Relaxed structures from a DFT study of the Rh vacancy at the antiphase boundary on (110) in RhAl (Pm-3m)

They can include metastable forms and reference structures, such as a clean host or a free molecule. Learned potentials proposed many of the starting structures, and made any amorphous part.

A guest at one site (Al66Rh65), relaxed in r2SCAN:
131
Lattice="0 8.4251 0 -8.9361 0 0 -1.4894 0.828 23.3657" pbc="T T T"
Rh -8.933 1.663 0.919
Rh -5.955 1.663 0.919
Rh -2.976 1.663 0.918
Al -7.444 3.769 0.923
Al -4.466 3.768 0.922
Al -1.486 3.768 0.922
Rh -8.934 5.875 0.92
Rh -5.955 5.875 0.92
Rh -2.976 5.875 0.919
Al -7.444 7.981 0.924
Al -4.465 7.981 0.923
Al -1.487 7.981 0.923
Al -7.445 1.657 3.036
Al -4.467 1.658 3.035
Al -1.487 1.658 3.035
Rh -8.934 3.766 3.021
Rh -5.955 3.766 3.021
Rh -2.977 3.766 3.018
Al -7.445 5.872 3.037
Al -4.465 5.872 3.036
Al -1.488 5.872 3.036
Rh -8.934 7.978 3.022
Rh -5.955 7.978 3.022
Rh -2.977 7.979 3.021
Rh -8.936 1.651 5.123
Rh -5.955 1.651 5.122
Rh -2.977 1.654 5.118
Al -7.446 3.758 5.143
Al -4.462 3.76 5.14
Al -1.493 3.76 5.14
Rh -8.936 5.869 5.122
Rh -5.956 5.869 5.122
Rh -2.978 5.869 5.122
Al -7.445 7.972 5.15
Al -4.467 7.971 5.151
Al -1.488 7.971 5.151
Rh -8.944 3.745 7.191
Rh -5.948 3.746 7.191
Rh -2.978 3.749 7.204
Rh -8.931 7.957 7.222
Rh -5.96 7.958 7.222
Rh -2.978 7.96 7.21
Al -7.445 1.636 7.282
Al -4.463 1.639 7.278
Al -1.491 1.639 7.277
Al -7.445 5.851 7.276
Al -4.469 5.852 7.289
Al -1.485 5.852 7.289
Rh -8.949 1.606 9.324
Rh -5.939 1.606 9.325
Rh -2.975 1.565 9.314
Al -7.445 3.66 9.302
Rh -8.909 5.754 9.333
Rh -5.978 5.756 9.333
Rh -2.976 5.786 9.316
Al -4.458 3.696 9.403
Al -1.497 3.695 9.404
Al -7.446 7.933 9.406
Al -4.474 7.902 9.397
Al -1.481 7.901 9.397
Al -8.931 0.494 11.609
Al -5.953 0.492 11.61
Al -2.974 0.467 11.609
Al -8.96 4.678 11.644
Al -5.923 4.679 11.643
Al -2.974 4.683 11.614
Rh -4.473 2.589 11.692
Rh -1.482 2.589 11.695
Rh -7.444 6.811 11.695
Rh -4.465 6.805 11.695
Rh -1.486 6.805 11.695
Al -8.888 2.523 13.65
Al -5.996 2.523 13.651
Al -2.976 2.514 13.729
Al -8.933 6.736 13.728
Al -5.953 6.736 13.728
Al -2.974 6.735 13.724
Rh -7.442 4.617 13.763
Rh -4.467 4.614 13.792
Rh -1.48 4.614 13.792
Rh -7.442 8.849 13.773
Rh -4.471 8.845 13.786
Rh -1.476 8.845 13.786
Rh -7.442 2.504 15.85
Al -8.928 4.608 15.846
Al -5.957 4.608 15.846
Al -8.93 8.827 15.846
Al -5.955 8.828 15.846
Al -2.974 8.827 15.843
Rh -4.467 2.504 15.871
Rh -1.48 2.504 15.871
Al -2.974 4.608 15.85
Rh -7.442 6.718 15.887
Rh -4.465 6.716 15.871
Rh -1.484 6.716 15.871
Al -5.955 2.5 17.95
Al -2.974 2.5 17.949
Al -8.93 2.5 17.95
Rh -7.443 4.6 17.971
Rh -4.465 4.606 17.972
Rh -1.485 4.606 17.972
Al -8.933 6.713 17.96
Al -5.953 6.713 17.96
Al -2.974 6.712 17.958
Rh -7.443 8.825 17.973
Rh -4.464 8.816 17.971
Rh -1.485 8.816 17.971
Rh -7.443 2.497 20.075
Rh -4.464 2.496 20.071
Rh -1.486 2.496 20.071
Al -8.933 4.602 20.069
Al -5.954 4.602 20.069
Al -2.975 4.602 20.068
Rh -7.443 6.709 20.072
Rh -4.464 6.708 20.074
Rh -1.486 6.708 20.074
Al -8.933 8.816 20.069
Al -5.954 8.816 20.069
Al -2.975 8.816 20.069
Al -8.933 2.493 22.178
Al -5.954 2.493 22.178
Al -2.975 2.493 22.177
Rh -7.444 4.6 22.179
Rh -4.465 4.599 22.178
Rh -1.486 4.599 22.179
Al -8.933 6.706 22.179
Al -5.954 6.706 22.179
Al -2.976 6.706 22.179
Rh -7.444 8.812 22.179
Rh -4.465 8.812 22.179
Rh -1.486 8.812 22.179

A guest at one site (Al66Rh65), relaxed in r2SCAN:
131
Lattice="0 8.4251 0 -8.9361 0 0 -1.4894 0.828 23.3657" pbc="T T T"
Rh -8.933 1.666 0.917
Rh -5.954 1.667 0.918
Rh -2.976 1.666 0.917
Al -7.444 3.772 0.921
Al -4.466 3.772 0.921
Al -1.486 3.772 0.921
Rh -8.933 5.879 0.917
Rh -5.955 5.879 0.918
Rh -2.976 5.879 0.917
Al -7.444 7.985 0.921
Al -4.465 7.985 0.921
Al -1.486 7.985 0.919
Al -7.444 1.664 3.033
Al -4.465 1.663 3.033
Al -1.487 1.664 3.033
Rh -8.934 3.771 3.019
Rh -5.955 3.771 3.019
Rh -2.976 3.771 3.018
Al -7.444 5.877 3.034
Al -4.466 5.877 3.033
Al -1.487 5.877 3.033
Rh -8.934 7.984 3.018
Rh -5.955 7.984 3.019
Rh -2.976 7.984 3.019
Rh -8.935 1.661 5.118
Rh -5.955 1.661 5.118
Rh -2.977 1.66 5.118
Al -7.444 3.766 5.144
Al -4.463 3.766 5.144
Al -1.49 3.766 5.143
Rh -8.935 5.874 5.118
Rh -5.955 5.874 5.117
Rh -2.977 5.875 5.117
Al -7.444 7.978 5.145
Al -4.466 7.978 5.146
Al -1.486 7.978 5.146
Rh -8.936 3.756 7.2
Rh -5.953 3.756 7.2
Rh -2.976 3.755 7.206
Rh -8.934 7.966 7.206
Rh -5.955 7.966 7.207
Rh -2.976 7.968 7.207
Al -7.444 1.646 7.27
Al -4.465 1.648 7.276
Al -1.485 1.647 7.276
Al -7.444 5.862 7.273
Al -4.46 5.861 7.277
Al -1.491 5.861 7.277
Rh -8.927 1.58 9.308
Rh -5.957 1.58 9.307
Rh -2.974 1.575 9.311
Rh -8.944 5.78 9.308
Rh -5.942 5.779 9.308
Rh -2.975 5.787 9.322
Al -7.445 3.704 9.354
Al -4.463 3.69 9.401
Al -1.49 3.69 9.401
Al -7.444 7.906 9.391
Al -4.469 7.913 9.395
Al -1.484 7.913 9.395
Al -8.901 0.451 11.63
Al -5.984 0.451 11.63
Al -2.975 0.464 11.609
Al -8.961 4.671 11.625
Al -5.925 4.67 11.626
Al -2.975 4.666 11.623
Rh -7.445 2.587 11.681
Rh -4.481 2.561 11.711
Rh -1.472 2.562 11.711
Rh -7.445 6.762 11.683
Rh -4.488 6.812 11.705
Rh -1.466 6.812 11.706
Al -8.908 2.481 13.737
Al -5.981 2.48 13.737
Al -2.975 2.518 13.73
Al -2.976 6.714 13.729
Al -8.887 6.766 13.729
Al -6 6.767 13.728
Rh -7.443 4.609 13.79
Rh -4.469 4.619 13.797
Rh -1.48 4.619 13.797
Rh -4.472 8.826 13.796
Rh -1.478 8.826 13.796
Al -2.975 4.609 15.846
Al -8.882 8.82 15.788
Al -6.003 8.82 15.789
Rh -7.443 2.508 15.881
Rh -4.473 2.488 15.87
Rh -1.477 2.488 15.869
Al -8.931 4.609 15.855
Al -5.956 4.608 15.854
Rh -7.443 6.703 15.878
Rh -4.475 6.724 15.866
Rh -1.476 6.724 15.866
Al -2.975 8.819 15.851
Al -2.975 6.715 17.947
Al -8.931 2.498 17.96
Al -5.956 2.498 17.96
Al -2.975 2.493 17.951
Rh -7.443 4.606 18.002
Rh -4.464 4.603 17.967
Rh -1.487 4.603 17.967
Al -8.932 6.712 17.959
Al -5.955 6.712 17.959
Rh -7.443 8.817 17.954
Rh -4.469 8.816 17.967
Rh -1.48 8.816 17.967
Rh -7.443 2.489 20.079
Rh -4.464 2.497 20.071
Rh -1.487 2.497 20.071
Al -8.934 4.603 20.072
Al -5.954 4.604 20.072
Al -2.975 4.603 20.066
Rh -7.443 6.719 20.08
Rh -4.464 6.707 20.071
Rh -1.487 6.707 20.07
Al -8.932 8.816 20.063
Al -5.955 8.816 20.063
Al -2.975 8.815 20.058
Al -8.934 2.495 22.178
Al -5.954 2.495 22.178
Al -2.976 2.495 22.176
Rh -7.444 4.603 22.179
Rh -4.465 4.602 22.178
Rh -1.487 4.602 22.178
Al -8.934 6.709 22.178
Al -5.954 6.709 22.178
Al -2.976 6.708 22.176
Rh -7.444 8.815 22.182
Rh -4.464 8.814 22.175
Rh -1.487 8.814 22.175

A guest at one site (Al66Rh65), relaxed in r2SCAN:
131
Lattice="0 8.4251 0 -8.9361 0 0 -1.4894 0.828 23.3657" pbc="T T T"
Rh -8.934 1.667 0.912
Rh -5.955 1.667 0.921
Rh -2.975 1.667 0.912
Al -7.445 3.771 0.919
Al -4.465 3.771 0.919
Al -1.486 3.772 0.917
Rh -8.934 5.879 0.915
Rh -5.955 5.88 0.918
Rh -2.975 5.879 0.916
Al -7.445 7.987 0.919
Al -4.465 7.987 0.919
Al -1.487 7.986 0.916
Al -7.445 1.665 3.031
Al -4.465 1.665 3.031
Al -1.487 1.665 3.029
Rh -8.934 3.772 3.016
Rh -5.955 3.772 3.017
Rh -2.976 3.772 3.016
Al -7.445 5.877 3.031
Al -4.466 5.877 3.031
Al -1.487 5.877 3.031
Rh -8.934 7.984 3.015
Rh -5.955 7.985 3.017
Rh -2.976 7.984 3.015
Rh -8.935 1.662 5.114
Rh -5.956 1.663 5.115
Rh -2.977 1.662 5.115
Al -7.445 3.767 5.145
Al -4.466 3.766 5.144
Al -1.487 3.766 5.144
Rh -8.935 5.875 5.115
Rh -5.955 5.875 5.115
Rh -2.977 5.874 5.114
Al -7.445 7.98 5.143
Al -4.466 7.98 5.143
Al -1.488 7.98 5.143
Rh -8.935 3.755 7.202
Rh -5.955 3.755 7.202
Rh -2.977 3.755 7.204
Rh -8.936 7.969 7.2
Rh -5.954 7.969 7.201
Rh -2.977 7.969 7.202
Al -4.466 1.649 7.275
Al -1.487 1.649 7.275
Al -7.445 1.65 7.274
Al -7.444 5.86 7.271
Al -4.462 5.861 7.271
Al -1.49 5.861 7.271
Rh -8.934 1.577 9.31
Rh -5.953 1.576 9.31
Rh -2.976 1.573 9.31
Rh -8.939 5.785 9.299
Rh -5.946 5.784 9.299
Rh -2.975 5.785 9.31
Al -7.445 3.697 9.398
Al -4.464 3.693 9.399
Al -1.49 3.694 9.398
Al -7.445 7.91 9.372
Al -4.465 7.908 9.395
Al -1.489 7.909 9.395
Al -8.935 0.462 11.615
Al -5.951 0.461 11.615
Al -2.975 0.464 11.627
Al -8.939 4.667 11.609
Al -5.946 4.667 11.609
Al -2.975 4.668 11.63
Rh -7.445 2.579 11.719
Rh -4.474 2.581 11.709
Rh -1.479 2.581 11.708
Rh -7.445 6.782 11.651
Rh -4.467 6.794 11.699
Rh -1.485 6.795 11.7
Al -2.976 2.512 13.734
Al -8.933 6.724 13.725
Al -5.953 6.724 13.725
Al -2.976 6.72 13.741
Al -8.893 2.505 13.785
Al -5.995 2.505 13.786
Rh -7.443 4.643 13.774
Rh -4.476 4.608 13.808
Rh -1.472 4.608 13.807
Rh -7.442 8.8 13.772
Rh -4.471 8.834 13.808
Rh -1.478 8.834 13.808
Rh -4.465 2.498 15.88
Rh -1.485 2.498 15.879
Al -8.883 4.553 15.856
Al -6.003 4.553 15.856
Al -2.975 4.616 15.854
Rh -7.443 6.711 15.875
Rh -4.477 6.711 15.881
Rh -1.473 6.711 15.881
Al -2.975 8.809 15.857
Al -8.875 8.88 15.851
Al -6.011 8.88 15.851
Al -8.874 2.497 17.885
Al -6.011 2.498 17.887
Al -2.975 6.71 17.946
Al -2.975 2.496 17.956
Rh -7.443 4.624 17.995
Rh -4.472 4.593 17.968
Rh -1.477 4.593 17.968
Al -8.929 6.71 17.963
Al -5.958 6.71 17.963
Rh -7.443 8.795 17.994
Rh -4.475 8.823 17.967
Rh -1.476 8.824 17.967
Rh -7.443 2.496 20.058
Rh -4.471 2.495 20.065
Rh -1.479 2.495 20.065
Al -8.93 4.603 20.07
Al -5.956 4.603 20.07
Al -2.975 4.597 20.055
Rh -7.443 6.709 20.117
Rh -4.462 6.708 20.068
Rh -1.489 6.708 20.068
Al -8.931 8.814 20.069
Al -5.956 8.814 20.069
Al -2.975 8.82 20.053
Al -8.932 2.495 22.169
Al -5.955 2.495 22.169
Al -2.975 2.495 22.161
Rh -7.444 4.59 22.187
Rh -4.463 4.602 22.174
Rh -1.488 4.602 22.174
Al -8.933 6.708 22.18
Al -5.954 6.708 22.18
Al -2.975 6.708 22.172
Rh -7.444 8.826 22.187
Rh -4.463 8.813 22.174
Rh -1.488 8.813 22.174

A guest at one site (Al66Rh65), relaxed in r2SCAN:
131
Lattice="0 8.4251 0 -8.9361 0 0 -1.4894 0.828 23.3657" pbc="T T T"
Rh -8.926 1.666 0.902
Rh -5.955 1.667 0.899
Rh -2.983 1.666 0.901
Al -7.441 3.773 0.916
Al -4.469 3.772 0.916
Al -1.487 3.767 0.9
Rh -8.938 5.879 0.912
Rh -2.972 5.879 0.912
Al -7.441 7.984 0.916
Al -4.469 7.985 0.916
Al -1.487 7.99 0.9
Rh -5.954 5.879 0.963
Al -7.443 1.665 3.018
Al -4.468 1.665 3.018
Al -1.487 1.664 3.009
Rh -8.936 3.772 3.01
Rh -5.955 3.761 3.025
Rh -2.975 3.772 3.01
Al -7.445 5.877 3.031
Al -4.466 5.877 3.031
Al -1.487 5.877 3.023
Rh -8.936 7.984 3.01
Rh -5.955 7.995 3.024
Rh -2.975 7.984 3.009
Rh -8.936 1.662 5.106
Rh -5.956 1.662 5.116
Rh -2.976 1.662 5.106
Al -7.446 3.765 5.139
Al -4.466 3.765 5.139
Al -1.488 3.765 5.136
Rh -8.935 5.875 5.111
Rh -5.956 5.875 5.114
Rh -2.976 5.875 5.111
Al -7.446 7.981 5.139
Al -4.466 7.981 5.139
Al -1.487 7.98 5.136
Rh -8.935 3.756 7.197
Rh -5.955 3.756 7.199
Rh -2.976 3.755 7.197
Rh -8.935 7.968 7.197
Rh -5.955 7.968 7.199
Rh -2.976 7.968 7.197
Al -7.445 1.649 7.268
Al -4.465 1.649 7.268
Al -1.488 1.649 7.266
Al -7.444 5.861 7.27
Al -4.466 5.861 7.27
Al -1.487 5.861 7.269
Rh -8.935 1.575 9.301
Rh -5.952 1.574 9.303
Rh -2.975 1.575 9.304
Rh -8.934 5.787 9.303
Rh -5.953 5.787 9.304
Rh -2.975 5.786 9.303
Al -7.445 3.697 9.388
Al -4.466 3.696 9.391
Al -1.488 3.696 9.391
Al -7.445 7.911 9.388
Al -4.465 7.909 9.39
Al -1.488 7.909 9.389
Al -8.934 0.464 11.612
Al -5.952 0.464 11.612
Al -2.975 0.464 11.615
Al -8.932 4.674 11.613
Al -5.953 4.674 11.613
Al -2.975 4.675 11.615
Rh -7.444 2.582 11.69
Rh -4.464 2.584 11.701
Rh -1.488 2.585 11.701
Rh -7.444 6.798 11.69
Rh -4.464 6.797 11.695
Rh -1.487 6.797 11.695
Al -8.931 2.511 13.739
Al -5.955 2.511 13.739
Al -2.975 2.511 13.749
Al -8.932 6.723 13.726
Al -5.955 6.723 13.726
Al -2.975 6.724 13.734
Rh -7.443 4.605 13.786
Rh -4.462 4.616 13.802
Rh -1.488 4.616 13.802
Rh -7.443 8.839 13.787
Rh -4.462 8.829 13.802
Rh -1.487 8.829 13.802
Rh -7.443 6.71 15.836
Rh -7.442 2.497 15.899
Rh -4.472 2.498 15.899
Rh -1.477 2.498 15.899
Al -8.929 4.606 15.857
Al -5.957 4.606 15.857
Al -2.975 4.599 15.874
Rh -4.459 6.71 15.886
Rh -1.49 6.711 15.886
Al -8.929 8.818 15.858
Al -5.957 8.818 15.858
Al -2.975 8.825 15.873
Al -2.975 2.495 17.976
Rh -7.443 4.63 17.952
Rh -4.473 4.598 17.986
Rh -1.477 4.598 17.986
Al -8.928 6.708 17.96
Al -5.958 6.708 17.96
Al -2.975 6.708 17.98
Rh -7.442 8.783 17.953
Rh -4.472 8.816 17.986
Rh -1.477 8.816 17.986
Al -8.869 2.495 18.052
Al -6.018 2.495 18.053
Rh -4.458 2.494 20.078
Rh -1.493 2.494 20.077
Al -8.871 4.529 20.072
Al -6.016 4.529 20.072
Al -2.975 4.607 20.072
Rh -7.443 6.706 20.076
Rh -4.479 6.707 20.077
Rh -1.471 6.707 20.077
Al -2.975 8.807 20.072
Al -8.869 8.887 20.072
Al -6.017 8.887 20.072
Al -8.868 2.494 22.086
Al -6.019 2.494 22.087
Al -2.976 2.494 22.166
Rh -7.444 4.63 22.206
Rh -4.473 4.597 22.173
Rh -1.479 4.597 22.172
Al -8.928 6.707 22.179
Al -5.959 6.707 22.179
Al -2.976 6.707 22.161
Rh -7.444 8.784 22.207
Rh -4.473 8.817 22.172
Rh -1.478 8.817 22.172

A guest at one site (Al66Rh65), relaxed in r2SCAN:
131
Lattice="0 8.4251 0 -8.9361 0 0 -1.4894 0.828 23.3657" pbc="T T T"
Al -7.379 7.985 0.828
Al -4.53 7.985 0.828
Rh -8.926 1.663 0.91
Rh -5.955 1.696 0.943
Rh -2.984 1.663 0.91
Al -7.439 3.772 0.922
Al -4.47 3.772 0.922
Al -1.487 3.772 0.903
Rh -5.955 5.849 0.944
Rh -8.926 5.882 0.91
Rh -2.984 5.882 0.91
Al -1.487 7.985 0.908
Al -7.441 1.665 3.026
Al -4.469 1.665 3.026
Al -1.487 1.658 3.011
Rh -8.939 3.772 3.011
Rh -2.972 3.772 3.011
Al -7.441 5.876 3.026
Al -4.469 5.877 3.026
Al -1.487 5.883 3.011
Rh -8.926 7.984 2.999
Rh -5.955 7.985 2.997
Rh -2.984 7.984 2.999
Rh -5.955 3.771 3.061
Rh -8.936 1.662 5.106
Rh -5.956 1.651 5.122
Rh -2.976 1.662 5.107
Al -7.445 3.767 5.141
Al -4.466 3.767 5.141
Al -1.487 3.766 5.134
Rh -8.936 5.875 5.107
Rh -5.956 5.885 5.121
Rh -2.975 5.874 5.106
Al -7.443 7.979 5.129
Al -4.468 7.979 5.128
Al -1.487 7.979 5.119
Rh -8.935 3.756 7.196
Rh -5.955 3.755 7.2
Rh -2.976 3.756 7.196
Rh -8.936 7.968 7.191
Rh -5.955 7.969 7.202
Rh -2.975 7.968 7.191
Al -7.444 1.647 7.267
Al -4.465 1.647 7.267
Al -1.487 1.648 7.264
Al -7.444 5.863 7.267
Al -4.465 5.863 7.266
Al -1.487 5.862 7.263
Rh -8.933 1.574 9.3
Rh -5.953 1.576 9.304
Rh -2.974 1.575 9.301
Rh -8.934 5.788 9.3
Rh -5.953 5.787 9.302
Rh -2.974 5.788 9.301
Al -7.445 3.698 9.385
Al -4.465 3.696 9.386
Al -1.487 3.696 9.386
Al -7.445 7.909 9.384
Al -4.466 7.91 9.385
Al -1.487 7.91 9.383
Al -8.933 0.463 11.609
Al -5.954 0.463 11.61
Al -2.975 0.463 11.611
Al -8.933 4.676 11.609
Al -5.953 4.675 11.609
Al -2.975 4.676 11.609
Rh -7.446 2.586 11.692
Rh -4.464 2.585 11.695
Rh -1.488 2.585 11.694
Rh -7.445 6.797 11.691
Rh -4.466 6.798 11.694
Rh -1.488 6.798 11.694
Al -8.933 2.509 13.729
Al -5.954 2.509 13.728
Al -2.975 2.51 13.732
Al -8.933 6.725 13.728
Al -5.954 6.726 13.728
Al -2.975 6.725 13.731
Rh -7.443 4.617 13.795
Rh -4.463 4.617 13.798
Rh -1.486 4.617 13.798
Rh -7.443 8.829 13.793
Rh -4.463 8.829 13.804
Rh -1.487 8.829 13.803
Rh -7.442 2.487 15.873
Rh -4.462 2.498 15.888
Rh -1.487 2.498 15.888
Al -8.932 4.606 15.853
Al -5.953 4.606 15.854
Al -2.975 4.606 15.861
Rh -7.443 6.721 15.873
Rh -4.462 6.71 15.888
Rh -1.486 6.71 15.888
Al -8.93 8.818 15.866
Al -5.955 8.818 15.866
Al -2.975 8.818 15.876
Rh -7.443 4.601 17.933
Al -8.929 2.496 17.968
Al -5.957 2.496 17.968
Al -2.975 2.489 17.984
Rh -4.459 4.601 17.983
Rh -1.491 4.601 17.983
Al -8.929 6.708 17.969
Al -5.957 6.708 17.968
Al -2.975 6.714 17.984
Rh -7.443 8.813 17.997
Rh -4.473 8.813 17.995
Rh -1.478 8.813 17.995
Rh -7.443 2.523 20.051
Rh -4.473 2.49 20.085
Rh -1.478 2.49 20.085
Al -8.928 4.6 20.072
Al -5.959 4.6 20.072
Al -2.975 4.6 20.091
Rh -7.443 6.676 20.052
Rh -4.472 6.709 20.085
Rh -1.478 6.709 20.084
Al -2.975 8.813 20.087
Al -8.868 8.813 20.166
Al -6.019 8.813 20.167
Al -8.87 2.42 22.18
Al -6.018 2.42 22.18
Al -2.976 2.5 22.18
Rh -7.444 4.6 22.18
Rh -4.48 4.6 22.18
Rh -1.472 4.6 22.18
Al -2.976 6.701 22.18
Al -8.87 6.78 22.18
Al -6.018 6.78 22.18
Rh -4.458 8.813 22.18
Rh -1.494 8.813 22.18
